Relaxed structures from a DFT study of the Al vacancy on fcc Al(110)

They can include metastable forms and reference structures, such as a clean host or a free molecule. Learned potentials proposed many of the starting structures, and made any amorphous part.

A slab (Al83), relaxed in r2SCAN with the first 36 atoms held:
83
Lattice="8.4744 -7.9898 0 8.4744 7.9898 0 0 0 23" pbc="T T F"
Al 5.65 -3.995 6.5
Al 8.474 -3.995 6.5
Al 11.299 -3.995 6.5
Al 0 0 6.5
Al 2.825 0 6.5
Al 5.65 0 6.5
Al 8.474 0 6.5
Al 11.299 0 6.5
Al 14.124 0 6.5
Al 5.65 3.995 6.5
Al 8.474 3.995 6.5
Al 11.299 3.995 6.5
Al 7.062 -5.992 7.912
Al 9.887 -5.992 7.912
Al 4.237 -1.997 7.912
Al 7.062 -1.997 7.912
Al 9.887 -1.997 7.912
Al 12.712 -1.997 7.912
Al 4.237 1.997 7.912
Al 7.062 1.997 7.912
Al 9.887 1.997 7.912
Al 12.712 1.997 7.912
Al 7.062 5.992 7.912
Al 9.887 5.992 7.912
Al 5.65 -3.995 9.325
Al 8.474 -3.995 9.325
Al 11.299 -3.995 9.325
Al 0 0 9.325
Al 2.825 0 9.325
Al 5.65 0 9.325
Al 8.474 0 9.325
Al 11.299 0 9.325
Al 14.124 0 9.325
Al 5.65 3.995 9.325
Al 8.474 3.995 9.325
Al 11.299 3.995 9.325
Al 4.245 -2.001 10.748
Al 12.703 -2.001 10.748
Al 4.246 2.001 10.748
Al 12.703 2.001 10.748
Al 7.065 -6.003 10.755
Al 9.884 -6.003 10.755
Al 7.068 -2.007 10.756
Al 9.881 -2.007 10.756
Al 7.068 2.007 10.755
Al 9.881 2.007 10.755
Al 7.065 6.003 10.755
Al 9.884 6.003 10.755
Al 2.846 0 12.145
Al 5.676 0 12.129
Al 8.474 0 12.14
Al 11.273 0 12.13
Al 14.102 0 12.145
Al 5.664 -4.024 12.156
Al 8.475 -4.014 12.154
Al 11.285 -4.024 12.156
Al 0 0 12.207
Al 5.664 4.023 12.156
Al 8.475 4.014 12.154
Al 11.285 4.024 12.156
Al 4.27 -2.003 13.597
Al 7.071 -2.016 13.632
Al 9.877 -2.017 13.632
Al 12.678 -2.004 13.597
Al 4.27 2.003 13.597
Al 7.072 2.016 13.632
Al 9.877 2.016 13.631
Al 12.678 2.004 13.597
Al 7.059 -6.085 13.689
Al 9.889 -6.086 13.69
Al 7.06 6.085 13.689
Al 9.888 6.086 13.69
Al 5.648 -4.023 14.915
Al 8.474 -4.039 14.911
Al 11.3 -4.024 14.915
Al 2.955 0 14.913
Al 5.691 0 14.887
Al 8.475 0 14.908
Al 11.258 0 14.888
Al 13.994 0 14.912
Al 5.649 4.023 14.915
Al 8.474 4.038 14.911
Al 11.299 4.024 14.915

A slab (Al83), relaxed in r2SCAN with the first 36 atoms held:
83
Lattice="8.4744 -7.9898 0 8.4744 7.9898 0 0 0 23" pbc="T T F"
Al 5.65 -3.995 6.5
Al 8.474 -3.995 6.5
Al 11.299 -3.995 6.5
Al 0 0 6.5
Al 2.825 0 6.5
Al 5.65 0 6.5
Al 8.474 0 6.5
Al 11.299 0 6.5
Al 14.124 0 6.5
Al 5.65 3.995 6.5
Al 8.474 3.995 6.5
Al 11.299 3.995 6.5
Al 7.062 -5.992 7.912
Al 9.887 -5.992 7.912
Al 4.237 -1.997 7.912
Al 7.062 -1.997 7.912
Al 9.887 -1.997 7.912
Al 12.712 -1.997 7.912
Al 4.237 1.997 7.912
Al 7.062 1.997 7.912
Al 9.887 1.997 7.912
Al 12.712 1.997 7.912
Al 7.062 5.992 7.912
Al 9.887 5.992 7.912
Al 5.65 -3.995 9.325
Al 8.474 -3.995 9.325
Al 11.299 -3.995 9.325
Al 0 0 9.325
Al 2.825 0 9.325
Al 5.65 0 9.325
Al 8.474 0 9.325
Al 11.299 0 9.325
Al 14.124 0 9.325
Al 5.65 3.995 9.325
Al 8.474 3.995 9.325
Al 11.299 3.995 9.325
Al 7.048 -5.993 10.739
Al 9.886 -5.993 10.744
Al 4.251 1.997 10.74
Al 4.238 -1.99 10.767
Al 7.062 -2.005 10.767
Al 9.887 -1.99 10.753
Al 12.712 -2.005 10.767
Al 7.071 1.997 10.753
Al 9.887 1.997 10.759
Al 12.703 1.998 10.753
Al 7.061 5.999 10.767
Al 9.887 5.984 10.753
Al 8.484 -7.968 12.144
Al 8.484 -4.018 12.144
Al 11.29 -4.018 12.145
Al 2.816 0.023 12.145
Al 5.634 -3.982 12.152
Al 5.666 -0.012 12.153
Al 8.475 -0.002 12.158
Al 11.299 -0.002 12.158
Al 14.108 -0.012 12.152
Al 5.666 4.007 12.153
Al 8.475 3.996 12.158
Al 11.299 3.996 12.158
Al 7.066 -5.993 13.572
Al 9.888 -2.019 13.634
Al 4.235 1.996 13.576
Al 7.058 1.997 13.636
Al 9.888 1.997 13.64
Al 12.717 1.998 13.635
Al 9.887 6.013 13.633
Al 4.22 -1.973 13.668
Al 7.082 -2.024 13.669
Al 12.694 -2.022 13.668
Al 7.082 6.017 13.668
Al 8.496 -7.871 14.871
Al 8.497 -4.114 14.871
Al 11.281 -4.109 14.872
Al 5.638 -3.996 14.929
Al 5.664 -0.001 14.929
Al 8.48 -0.001 14.924
Al 11.296 0 14.924
Al 14.112 0.001 14.928
Al 2.805 0.114 14.873
Al 5.665 3.995 14.93
Al 8.48 3.995 14.924
Al 11.296 3.995 14.924

A slab (Al159), relaxed in r2SCAN with the first 96 atoms held:
159
Lattice="11.2992 -7.9898 0 11.2992 7.9898 0 0 0 28" pbc="T T F"
Al 9.887 -5.992 6.5
Al 12.712 -5.992 6.5
Al 4.237 -1.997 6.5
Al 7.062 -1.997 6.5
Al 9.887 -1.997 6.5
Al 12.712 -1.997 6.5
Al 15.536 -1.997 6.5
Al 18.361 -1.997 6.5
Al 4.237 1.997 6.5
Al 7.062 1.997 6.5
Al 9.887 1.997 6.5
Al 12.712 1.997 6.5
Al 15.536 1.997 6.5
Al 18.361 1.997 6.5
Al 9.887 5.992 6.5
Al 12.712 5.992 6.5
Al 5.65 -3.995 7.912
Al 8.474 -3.995 7.912
Al 11.299 -3.995 7.912
Al 14.124 -3.995 7.912
Al 0 0 7.912
Al 2.825 0 7.912
Al 5.65 0 7.912
Al 8.474 0 7.912
Al 11.299 0 7.912
Al 14.124 0 7.912
Al 16.949 0 7.912
Al 19.774 0 7.912
Al 5.65 3.995 7.912
Al 8.474 3.995 7.912
Al 11.299 3.995 7.912
Al 14.124 3.995 7.912
Al 9.887 -5.992 9.325
Al 12.712 -5.992 9.325
Al 4.237 -1.997 9.325
Al 7.062 -1.997 9.325
Al 9.887 -1.997 9.325
Al 12.712 -1.997 9.325
Al 15.536 -1.997 9.325
Al 18.361 -1.997 9.325
Al 4.237 1.997 9.325
Al 7.062 1.997 9.325
Al 9.887 1.997 9.325
Al 12.712 1.997 9.325
Al 15.536 1.997 9.325
Al 18.361 1.997 9.325
Al 9.887 5.992 9.325
Al 12.712 5.992 9.325
Al 5.65 -3.995 10.737
Al 8.474 -3.995 10.737
Al 11.299 -3.995 10.737
Al 14.124 -3.995 10.737
Al 0 0 10.737
Al 2.825 0 10.737
Al 5.65 0 10.737
Al 8.474 0 10.737
Al 11.299 0 10.737
Al 14.124 0 10.737
Al 16.949 0 10.737
Al 19.774 0 10.737
Al 5.65 3.995 10.737
Al 8.474 3.995 10.737
Al 11.299 3.995 10.737
Al 14.124 3.995 10.737
Al 9.887 -5.992 12.15
Al 12.712 -5.992 12.15
Al 4.237 -1.997 12.15
Al 7.062 -1.997 12.15
Al 9.887 -1.997 12.15
Al 12.712 -1.997 12.15
Al 15.536 -1.997 12.15
Al 18.361 -1.997 12.15
Al 4.237 1.997 12.15
Al 7.062 1.997 12.15
Al 9.887 1.997 12.15
Al 12.712 1.997 12.15
Al 15.536 1.997 12.15
Al 18.361 1.997 12.15
Al 9.887 5.992 12.15
Al 12.712 5.992 12.15
Al 5.65 -3.995 13.562
Al 8.474 -3.995 13.562
Al 11.299 -3.995 13.562
Al 14.124 -3.995 13.562
Al 0 0 13.562
Al 2.825 0 13.562
Al 5.65 0 13.562
Al 8.474 0 13.562
Al 11.299 0 13.562
Al 14.124 0 13.562
Al 16.949 0 13.562
Al 19.774 0 13.562
Al 5.65 3.995 13.562
Al 8.474 3.995 13.562
Al 11.299 3.995 13.562
Al 14.124 3.995 13.562
Al 9.888 -6.002 15.003
Al 12.71 -6.002 15.003
Al 4.247 -1.995 14.988
Al 7.078 -2.005 14.992
Al 9.891 -2.005 15.005
Al 12.708 -2.006 15.005
Al 15.521 -2.005 14.992
Al 18.351 -1.995 14.988
Al 4.247 1.995 14.988
Al 7.078 2.005 14.992
Al 9.891 2.005 15.005
Al 12.708 2.005 15.005
Al 15.521 2.005 14.992
Al 18.352 1.995 14.988
Al 9.888 6.002 15.003
Al 12.71 6.002 15.003
Al 5.65 -3.995 16.347
Al 5.684 0 16.335
Al 16.915 0 16.335
Al 5.65 3.995 16.347
Al 8.492 -4.02 16.369
Al 11.299 -4.012 16.361
Al 14.106 -4.02 16.369
Al 0 0 16.412
Al 2.848 0 16.357
Al 8.493 0 16.356
Al 11.299 0 16.358
Al 14.105 0 16.356
Al 19.751 0 16.357
Al 8.492 4.02 16.369
Al 11.299 4.012 16.361
Al 14.106 4.02 16.369
Al 4.264 -1.999 17.786
Al 7.081 -2.007 17.805
Al 9.891 -2.011 17.829
Al 12.707 -2.011 17.829
Al 15.518 -2.007 17.805
Al 18.334 -1.999 17.786
Al 4.264 1.999 17.786
Al 7.081 2.007 17.805
Al 9.891 2.011 17.83
Al 12.708 2.011 17.83
Al 15.518 2.007 17.806
Al 18.335 1.999 17.786
Al 9.893 -6.087 17.882
Al 12.705 -6.086 17.882
Al 9.893 6.087 17.882
Al 12.706 6.087 17.882
Al 5.65 -3.995 19.114
Al 8.474 -4.02 19.119
Al 11.299 -4.036 19.111
Al 14.124 -4.02 19.119
Al 2.952 0 19.129
Al 5.697 0 19.098
Al 8.484 0 19.127
Al 11.299 0 19.119
Al 14.114 0 19.127
Al 16.901 0 19.098
Al 19.647 0 19.129
Al 5.65 3.995 19.114
Al 8.474 4.02 19.119
Al 11.299 4.037 19.111
Al 14.125 4.02 19.119

A slab (Al159), relaxed in r2SCAN with the first 96 atoms held:
159
Lattice="11.2992 -7.9898 0 11.2992 7.9898 0 0 0 28" pbc="T T F"
Al 9.887 -5.992 6.5
Al 12.712 -5.992 6.5
Al 4.237 -1.997 6.5
Al 7.062 -1.997 6.5
Al 9.887 -1.997 6.5
Al 12.712 -1.997 6.5
Al 15.536 -1.997 6.5
Al 18.361 -1.997 6.5
Al 4.237 1.997 6.5
Al 7.062 1.997 6.5
Al 9.887 1.997 6.5
Al 12.712 1.997 6.5
Al 15.536 1.997 6.5
Al 18.361 1.997 6.5
Al 9.887 5.992 6.5
Al 12.712 5.992 6.5
Al 5.65 -3.995 7.912
Al 8.474 -3.995 7.912
Al 11.299 -3.995 7.912
Al 14.124 -3.995 7.912
Al 0 0 7.912
Al 2.825 0 7.912
Al 5.65 0 7.912
Al 8.474 0 7.912
Al 11.299 0 7.912
Al 14.124 0 7.912
Al 16.949 0 7.912
Al 19.774 0 7.912
Al 5.65 3.995 7.912
Al 8.474 3.995 7.912
Al 11.299 3.995 7.912
Al 14.124 3.995 7.912
Al 9.887 -5.992 9.325
Al 12.712 -5.992 9.325
Al 4.237 -1.997 9.325
Al 7.062 -1.997 9.325
Al 9.887 -1.997 9.325
Al 12.712 -1.997 9.325
Al 15.536 -1.997 9.325
Al 18.361 -1.997 9.325
Al 4.237 1.997 9.325
Al 7.062 1.997 9.325
Al 9.887 1.997 9.325
Al 12.712 1.997 9.325
Al 15.536 1.997 9.325
Al 18.361 1.997 9.325
Al 9.887 5.992 9.325
Al 12.712 5.992 9.325
Al 5.65 -3.995 10.737
Al 8.474 -3.995 10.737
Al 11.299 -3.995 10.737
Al 14.124 -3.995 10.737
Al 0 0 10.737
Al 2.825 0 10.737
Al 5.65 0 10.737
Al 8.474 0 10.737
Al 11.299 0 10.737
Al 14.124 0 10.737
Al 16.949 0 10.737
Al 19.774 0 10.737
Al 5.65 3.995 10.737
Al 8.474 3.995 10.737
Al 11.299 3.995 10.737
Al 14.124 3.995 10.737
Al 9.887 -5.992 12.15
Al 12.712 -5.992 12.15
Al 4.237 -1.997 12.15
Al 7.062 -1.997 12.15
Al 9.887 -1.997 12.15
Al 12.712 -1.997 12.15
Al 15.536 -1.997 12.15
Al 18.361 -1.997 12.15
Al 4.237 1.997 12.15
Al 7.062 1.997 12.15
Al 9.887 1.997 12.15
Al 12.712 1.997 12.15
Al 15.536 1.997 12.15
Al 18.361 1.997 12.15
Al 9.887 5.992 12.15
Al 12.712 5.992 12.15
Al 5.65 -3.995 13.562
Al 8.474 -3.995 13.562
Al 11.299 -3.995 13.562
Al 14.124 -3.995 13.562
Al 0 0 13.562
Al 2.825 0 13.562
Al 5.65 0 13.562
Al 8.474 0 13.562
Al 11.299 0 13.562
Al 14.124 0 13.562
Al 16.949 0 13.562
Al 19.774 0 13.562
Al 5.65 3.995 13.562
Al 8.474 3.995 13.562
Al 11.299 3.995 13.562
Al 14.124 3.995 13.562
Al 9.879 -5.992 14.988
Al 12.712 -5.993 15.002
Al 4.229 -1.993 15.01
Al 7.062 -1.998 15.006
Al 9.896 -2.002 15.01
Al 12.712 -1.983 14.996
Al 15.528 -2.002 15.01
Al 18.361 -1.997 15.006
Al 4.245 1.997 14.988
Al 7.072 1.997 14.995
Al 9.891 1.997 15
Al 12.712 1.997 15
Al 15.533 1.997 15
Al 18.351 1.997 14.995
Al 9.896 5.997 15.01
Al 12.712 5.978 14.996
Al 11.316 -7.968 16.36
Al 8.47 -3.991 16.362
Al 11.316 -4.017 16.361
Al 14.107 -4.018 16.361
Al 2.808 0.022 16.36
Al 5.655 -0.004 16.362
Al 8.483 -0.003 16.361
Al 11.302 0.002 16.36
Al 14.122 0.002 16.361
Al 16.941 -0.003 16.362
Al 19.769 -0.004 16.362
Al 5.655 3.998 16.362
Al 8.483 3.998 16.362
Al 11.302 3.992 16.361
Al 14.122 3.992 16.361
Al 16.941 3.998 16.361
Al 9.93 -5.992 17.784
Al 4.225 -1.98 17.845
Al 7.062 -1.998 17.823
Al 9.9 -2.015 17.844
Al 12.712 -2.013 17.815
Al 15.524 -2.015 17.845
Al 18.362 -1.998 17.823
Al 4.196 1.997 17.784
Al 7.042 1.997 17.816
Al 9.882 1.997 17.817
Al 12.712 1.997 17.81
Al 15.542 1.997 17.817
Al 18.382 1.997 17.816
Al 9.899 6.009 17.845
Al 12.712 6.007 17.815
Al 11.323 -7.905 19.079
Al 11.324 -4.081 19.079
Al 14.101 -4.082 19.079
Al 5.654 -3.996 19.12
Al 8.483 -4.002 19.132
Al 5.642 0.007 19.132
Al 8.47 0 19.12
Al 11.303 0.005 19.12
Al 14.121 0.005 19.121
Al 16.953 0 19.12
Al 19.782 0.007 19.132
Al 2.801 0.086 19.079
Al 5.642 3.987 19.132
Al 8.47 3.993 19.12
Al 11.303 3.989 19.121
Al 14.121 3.989 19.121
